Relaxed crystal structures

CoSbAs (Fdd2), relaxed in PBE:
{"group": "Fdd2", "cell": {"a": 10.61, "b": 12.285, "c": 6.607}, "sites": [["Co", "8a", 0, 0, 0.212], ["Co", "8a", 0, 0, 0.7918], ["As", "16b", 0.1558, 0.9252, 0.9951], ["Sb", "16b", 0.1458, 0.9362, 0.5052]]}
